Relaxed structures from a DFT study of the asymmetric 43.1° grain boundary (3 -15 5)/(13 -9 3) (Σ37) in L12 Al3Sc

They can include metastable forms and reference structures, such as a clean host or a free molecule. Learned potentials proposed many of the starting structures, and made any amorphous part.

A form of the boundary (366 Al and 122 Sc atoms), relaxed in r2SCAN:
488
Lattice="12.923 0 -0.007 -1.2923 20.7976 -0.0087 -2.7082 5.2584 31.9083" pbc="T T T"
Al 0 0 0
Sc 6.462 0 0
Al -0.646 10.399 0
Al 5.815 10.399 0
Sc 10.342 8.263 0.213
Al 3.864 8.272 0.254
Al 3.229 18.667 0.267
Al 9.708 18.676 0.268
Al 1.931 6.141 0.489
Al 8.393 6.14 0.467
Sc 1.295 16.535 0.539
Al 7.769 16.541 0.53
Al -0.007 4.005 0.741
Sc 6.453 4.018 0.734
Al -0.639 14.416 0.793
Al 5.83 14.416 0.789
Al 4.512 1.885 0.991
Al 10.98 1.885 1.008
Sc 10.35 12.282 1.009
Al 3.875 12.283 1.053
Al 8.408 10.15 1.25
Al 1.933 10.163 1.303
Sc 1.278 20.553 1.282
Al 7.767 20.565 1.264
Al -0.003 8.032 1.512
Sc 6.459 8.028 1.489
Al 5.814 18.43 1.537
Al -0.646 18.429 1.555
Al 4.511 5.902 1.746
Al 10.98 5.888 1.748
Al 3.889 16.304 1.808
Sc 10.348 16.312 1.808
Sc 2.573 3.766 2.008
Al 9.039 3.775 2.012
Al 1.937 14.167 2.092
Al 8.426 14.172 2.079
Al 0.633 1.643 2.276
Al 7.113 1.651 2.257
Sc 6.465 12.052 2.293
Al -0.006 12.033 2.381
Al 11.01 9.927 2.549
Al 3.877 20.329 2.529
Al 4.514 9.912 2.574
Sc 10.339 20.321 2.566
Sc 2.558 7.789 2.817
Al 9.04 7.755 2.756
Al 1.949 18.186 2.805
Al 8.417 18.202 2.801
Al 0.641 5.627 3.038
Al 7.091 5.662 3.03
Al 0.015 16.064 3.099
Sc 6.478 16.082 3.074
Al 5.164 3.524 3.246
Sc 11.61 3.516 3.285
Al 11.054 13.92 3.314
Al 4.534 13.939 3.356
Al 3.187 1.407 3.527
Al 9.064 11.78 3.534
Al 9.696 1.405 3.592
Sc 2.599 11.806 3.623
Al 7.114 9.658 3.772
Sc 6.481 20.093 3.765
Al 0.622 9.686 3.868
Al -0.035 20.087 3.861
Al 5.151 7.5 4.027
Sc 11.658 7.499 4.018
Al 4.554 17.969 4.11
Al 10.994 17.963 4.148
Al 3.232 5.407 4.282
Al 9.691 5.397 4.307
Sc 2.628 15.837 4.351
Al 9.064 15.887 4.361
Al 1.257 3.246 4.596
Sc 7.718 3.288 4.553
Al 7.067 13.725 4.621
Al 0.702 13.677 4.702
Al 5.79 1.163 4.789
Al 5.185 11.589 4.836
Al 12.287 1.192 4.889
Al 9.675 9.39 4.883
Sc 2.527 19.863 5.022
Sc 11.58 11.554 5.099
Al 9.039 19.821 5.132
Al 3.136 9.433 5.21
Al 1.304 7.246 5.355
Sc 7.766 7.303 5.351
Al 0.675 17.733 5.361
Al 7.189 17.759 5.377
Al 5.781 5.173 5.547
Al 9.594 13.554 5.52
Al -0.672 5.056 5.59
Sc 3.881 3.047 5.725
Sc -1.235 15.579 5.661
Al 5.218 15.631 5.661
Al 10.298 3.068 5.881
Al 3.335 13.497 5.996
Al 5.694 9.144 6.095
Sc 7.744 11.29 6.105
Al 7.021 21.706 6.084
Al 0.608 21.769 6.139
Al 1.375 11.295 6.303
Al 5.116 19.632 6.288
Al -0.534 8.962 6.422
Al 10.504 7.053 6.543
Sc -1.26 19.655 6.495
Sc 3.773 7.039 6.642
Al 3.212 17.614 6.691
Al 1.973 4.759 6.762
Al 8.377 4.864 6.831
Al 9.764 17.5 6.751
Al 1.5 15.385 6.909
Sc 7.911 15.331 6.994
Al 9.534 21.531 7.13
Al 5.874 13.339 7.202
Al 3.171 21.522 7.223
Al 6.313 2.931 7.259
Al -0.391 13.349 7.266
Sc 4.167 11.077 7.424
Sc -0.141 2.786 7.499
Al 9.701 9.736 7.461
Al 5.788 17.422 7.59
Sc 0.186 6.481 7.823
Al 6.234 6.604 7.825
Al 9.916 12.612 7.835
Al -0.398 17.252 7.814
Sc 7.765 19.43 7.895
Al 1.414 19.613 8.01
Al -0.792 10.855 8.113
Al 4.347 4.633 8.15
Al 7.097 9.284 8.248
Al 8.718 7.084 8.332
Sc 8.931 2.409 8.422
Al 10.737 4.94 8.362
Al 10.599 15.343 8.426
Al 5.472 21.317 8.367
Sc 1.768 9.256 8.513
Sc 4.124 15.373 8.489
Al 2.276 1.739 8.758
Al 7.49 11.991 8.987
Al 1.442 12.151 8.975
Al 4.521 8.458 9.176
Al 10.354 18.661 9.183
Al 3.784 18.425 9.289
Al 1.429 4.338 9.435
Sc 11.089 8.223 9.392
Al 7.463 4.664 9.453
Sc 0.507 14.874 9.533
Al 6.877 14.73 9.6
Al 9.722 21.394 9.704
Al 10.148 10.939 9.961
Sc 3.15 21.186 10.005
Al 3.7 10.932 10.113
Al 6.414 17.518 10.062
Al -0.029 17.563 10.248
Al 3.878 3.272 10.355
Al 10.483 3.316 10.44
Sc 6.983 7.292 10.413
Al 0.665 7.38 10.363
Sc 9.498 13.696 10.422
Sc -0.542 20.355 10.429
Al 3.048 13.724 10.481
Al 8.939 16.517 10.535
Al 5.834 20.204 10.599
Sc 3.232 6.176 10.695
Al 6.303 10.021 10.675
Al -0.052 10.053 10.672
Al 6.499 2.263 10.827
Al 0.069 2.33 10.866
Al 9.606 6.166 10.852
Al 2.519 16.455 10.851
Al -0.767 12.721 11.096
Sc 5.666 12.707 11.183
Sc 8.394 19.259 11.324
Al 2.518 8.93 11.447
Al 9.016 8.91 11.43
Al 1.868 19.203 11.409
Sc -0.651 5.149 11.491
Al -1.437 15.454 11.547
Al 5.05 15.459 11.529
Al 5.719 5.075 11.629
Al 7.731 22.061 11.67
Al 8.265 11.647 11.938
Al 1.239 22.049 11.857
Sc 1.792 11.693 12.006
Al -1.993 18.267 12.043
Sc 4.43 18.216 12.138
Al -1.355 7.864 12.202
Al 5.012 7.876 12.188
Al 1.915 4.038 12.296
Sc 8.319 4.035 12.284
Al 1.155 14.43 12.407
Al 7.624 14.427 12.377
Al 10.32 21.058 12.509
Sc 10.906 10.639 12.702
Al 3.857 20.984 12.664
Al 4.407 10.635 12.755
Al 7.028 17.191 12.836
Al 1.259 6.778 12.934
Sc 0.54 17.172 12.914
Al 7.717 6.784 12.997
Sc 4.487 2.952 13.13
Al 10.957 3.014 13.097
Al 3.763 13.392 13.198
Al 10.234 13.39 13.166
Sc 7.021 9.551 13.439
Al -0.076 19.976 13.363
Al 6.428 19.959 13.364
Al 0.568 9.559 13.466
Al 3.135 16.137 13.633
Sc 9.594 16.171 13.572
Al 3.797 5.739 13.655
Al 10.295 5.743 13.654
Al 5.789 22.735 13.847
Al 6.367 12.338 13.942
Sc -0.702 22.746 13.875
Al -0.105 12.353 13.957
Al 8.99 18.939 14.109
Sc 3.154 8.519 14.242
Al 9.636 8.52 14.212
Al 2.508 18.923 14.172
Al -0.055 4.705 14.393
Al 6.407 4.684 14.415
Al -0.754 15.108 14.411
Sc 5.73 15.119 14.379
Sc 8.357 21.705 14.63
Al 2.495 11.296 14.745
Al 8.967 11.298 14.7
Al 1.871 21.704 14.676
Al -1.384 17.891 14.896
Al 5.099 17.886 14.898
Sc -0.705 7.461 14.991
Al 5.743 7.463 14.976
Al 2.512 3.661 15.194
Al 8.98 3.658 15.167
Sc 1.853 14.074 15.198
Al 8.326 14.068 15.16
Al -2.006 20.673 15.42
Sc 4.47 20.662 15.42
Al -1.355 10.244 15.492
Al 5.097 10.244 15.486
Al 7.683 16.847 15.644
Al 1.864 6.418 15.741
Sc 8.346 6.422 15.73
Al 1.206 16.843 15.682
Sc 10.914 13.021 15.948
Al 3.806 23.42 15.946
Al 10.268 23.42 15.939
Al 4.453 13.021 15.955
Al 7.699 9.199 16.227
Sc 0.559 19.619 16.179
Al 7.041 19.624 16.168
Al 1.222 9.195 16.266
Al 3.808 15.798 16.423
Al 10.26 15.798 16.417
Sc 4.435 5.38 16.489
Al 10.911 5.369 16.49
Al 0.579 11.974 16.749
Sc 7.053 11.968 16.711
Al -0.075 22.384 16.742
Al 6.393 22.381 16.715
Al 3.162 18.578 16.933
Sc 9.61 18.58 16.918
Al 3.806 8.156 17.011
Al 10.289 8.151 17.013
Al 7.034 4.338 17.233
Al -0.062 14.744 17.21
Al 6.41 14.745 17.164
Sc 0.548 4.337 17.279
Sc 3.175 10.922 17.53
Al 9.66 10.933 17.498
Al 8.96 21.337 17.517
Al 2.498 21.358 17.494
Al 6.397 7.119 17.737
Al -0.731 17.522 17.698
Sc 5.751 17.522 17.667
Al -0.085 7.103 17.8
Sc 9.608 3.295 18.035
Al 2.538 13.703 17.967
Al 9.011 13.688 17.952
Al 3.116 3.307 18.063
Sc -0.689 9.871 18.337
Al 5.77 9.904 18.276
Al -1.39 20.299 18.255
Al 5.108 20.303 18.254
Al 8.337 16.482 18.443
Al 2.477 6.082 18.545
Al 8.982 6.066 18.547
Sc 1.885 16.491 18.47
Al 5.143 12.65 18.712
Al -1.329 12.651 18.743
Al -2.052 23.028 18.812
Sc 4.418 23.09 18.779
Al 1.188 19.258 18.912
Sc 8.365 8.869 18.995
Al 7.646 19.264 18.975
Al 1.877 8.85 19.073
Al 5.048 5.058 19.245
Sc -2.001 15.403 19.207
Al 4.499 15.407 19.155
Al -1.415 4.984 19.4
Al 1.281 11.614 19.532
Al 7.75 11.612 19.502
Sc 0.586 22.006 19.625
Al 6.99 22.004 19.614
Al 3.893 18.166 19.721
Al 10.26 18.177 19.707
Sc 4.475 7.826 19.771
Al 10.898 7.774 19.866
Sc 7.113 14.349 19.904
Al 0.64 14.395 19.971
Al 7.666 3.993 20.052
Al 1.174 3.981 20.24
Al 3.186 20.967 20.28
Al 3.855 10.583 20.38
Al 10.342 10.588 20.362
Sc 9.556 20.893 20.418
Al 7.037 6.839 20.5
Al -0.11 17.132 20.479
Al 6.387 17.112 20.463
Sc 0.511 6.783 20.585
Sc 3.24 13.335 20.727
Al 9.672 13.321 20.813
Al 8.836 23.712 21.043
Al 6.386 9.586 21.058
Al -0.701 19.875 21.057
Al 2.406 23.778 21.082
Al 2.603 16.021 21.234
Al 8.957 15.989 21.237
Sc 5.674 19.866 21.215
Al 3.071 5.838 21.31
Al -0.034 9.525 21.374
Al 5.857 12.318 21.428
Sc 9.447 5.686 21.481
Sc -0.592 12.345 21.487
Sc 1.923 18.75 21.496
Al 8.24 18.662 21.546
Al -1.578 22.726 21.47
Al 5.027 22.77 21.554
Al 8.934 8.478 21.661
Al 2.491 8.524 21.847
Al 5.205 15.11 21.797
Sc 5.755 4.856 21.904
Al -1.243 15.102 21.948
Al -0.817 4.648 22.205
Al 2.028 11.312 22.31
Sc 8.398 11.168 22.376
Sc -2.183 17.819 22.517
Al 1.442 21.378 22.456
Al 7.476 21.703 22.474
Al 5.121 7.617 22.621
Al -1.449 7.381 22.726
Al 4.384 17.584 22.733
Al 7.463 13.891 22.934
Al 1.415 14.051 22.923
Al 6.629 24.303 23.151
Sc 4.781 10.669 23.42
Sc 7.137 16.786 23.396
Al 3.433 4.725 23.542
Al -1.693 10.699 23.483
Al -1.832 21.102 23.547
Sc -0.026 23.633 23.487
Al 0.187 18.958 23.578
Al 1.808 16.758 23.661
Al 9.697 15.187 23.796
Al 4.558 21.409 23.759
Al 7.491 6.429 23.899
Sc 1.141 6.611 24.015
Al 9.303 8.789 24.095
Al -1.011 13.43 24.074
Al 2.671 19.438 24.085
Sc 8.719 19.561 24.086
Al 3.117 8.619 24.319
Al -0.796 16.306 24.448
Sc 9.046 23.256 24.411
Sc 4.739 14.964 24.485
Al 9.296 12.693 24.643
Al 5.734 4.52 24.687
Al 3.032 12.703 24.707
Al 2.592 23.111 24.65
Al -0.629 4.511 24.779
Sc 0.994 10.711 24.916
Al 7.406 10.657 25.001
Al 0.529 21.177 25.078
Al 6.932 21.282 25.147
Al 5.693 8.428 25.219
Al -0.859 8.542 25.159
Sc 5.132 19.003 25.267
Sc 10.165 6.387 25.414
Al -1.599 18.989 25.366
Al 9.439 17.079 25.487
Al 3.789 6.41 25.621
Al 7.53 14.747 25.606
Al 1.885 4.336 25.825
Al 8.298 4.273 25.77
Sc 1.161 14.752 25.805
Al 3.211 16.898 25.814
Al 5.57 12.545 25.913
Al -1.393 22.974 26.029
Al 3.687 10.411 26.248
Sc 10.14 10.462 26.248
Sc 5.024 22.994 26.184
Al 9.577 20.986 26.319
Al -0.689 12.488 26.389
Al 3.125 20.869 26.362
Al 1.716 8.282 26.532
Al 8.23 8.309 26.548
Sc 1.139 18.739 26.558
Al 7.601 18.796 26.554
Al 5.769 16.608 26.699
Al -0.134 6.221 26.777
Sc -2.675 14.487 26.81
Sc 6.379 6.179 26.887
Al -0.77 16.652 27.026
Al -3.382 24.85 27.02
Al 3.72 14.453 27.073
Al 3.115 24.879 27.12
Al 8.203 12.365 27.207
Al 1.838 12.316 27.289
Al 7.648 22.795 27.314
Sc 1.188 22.754 27.356
Al -0.159 10.154 27.549
Sc 6.278 10.204 27.559
Al -0.786 20.645 27.602
Al 5.673 20.635 27.627
Al -2.089 8.079 27.761
Al 4.351 8.073 27.799
Sc -2.753 18.543 27.891
Al 3.754 18.541 27.882
Al 8.941 5.955 28.048
Al 8.283 16.356 28.041
Sc 2.424 5.949 28.144
Al 1.791 16.383 28.137
Sc 6.306 14.236 28.286
Al -0.791 24.636 28.317
Al -0.159 14.262 28.376
Al 5.718 24.634 28.382
Al -2.149 12.121 28.595
Al 4.371 12.102 28.553
Sc -2.704 22.525 28.625
Al 3.741 22.517 28.663
Sc 2.427 9.96 28.835
Al 8.89 9.977 28.811
Al 1.814 20.379 28.879
Al 8.264 20.415 28.871
Al 0.488 7.84 29.109
Al 6.956 7.856 29.104
Sc 6.347 18.252 29.093
Al -0.135 18.287 29.153
Sc -1.434 5.721 29.343
Al 4.391 16.13 29.336
Al 5.029 5.713 29.38
Al -2.105 16.115 29.36
Al 8.911 14.009 29.528
Sc 2.44 13.99 29.616
Al 8.272 24.398 29.633
Al 1.792 24.39 29.653
Al 0.479 11.87 29.83
Al 6.968 11.874 29.817
Al -0.133 22.266 29.898
Sc 6.332 22.275 29.901
Sc -1.443 9.73 30.101
Al 5.016 9.738 30.101
Al 4.394 20.14 30.163
Al -2.075 20.154 30.162
Al 3.091 7.612 30.372
Al 9.552 7.613 30.354
Sc 2.446 18.014 30.42
Al 8.908 18.01 30.397
Al 1.139 5.477 30.645
Sc 7.627 5.489 30.627
Al 6.972 15.879 30.607
Al 0.497 15.892 30.659
Sc -1.445 13.76 30.901
Al 5.03 13.758 30.857
Al -2.075 24.156 30.901
Al 4.393 24.156 30.918
Al 3.075 11.625 31.12
Al 9.544 11.625 31.116
Sc 2.452 22.024 31.175
Al 8.912 22.036 31.169
Al 1.136 9.501 31.379
Sc 7.61 9.507 31.37
Al 0.512 19.902 31.442
Al 6.975 19.9 31.42
Al -0.803 7.366 31.641
Al 5.676 7.374 31.643
Sc -1.437 17.779 31.696
Al 5.041 17.77 31.656
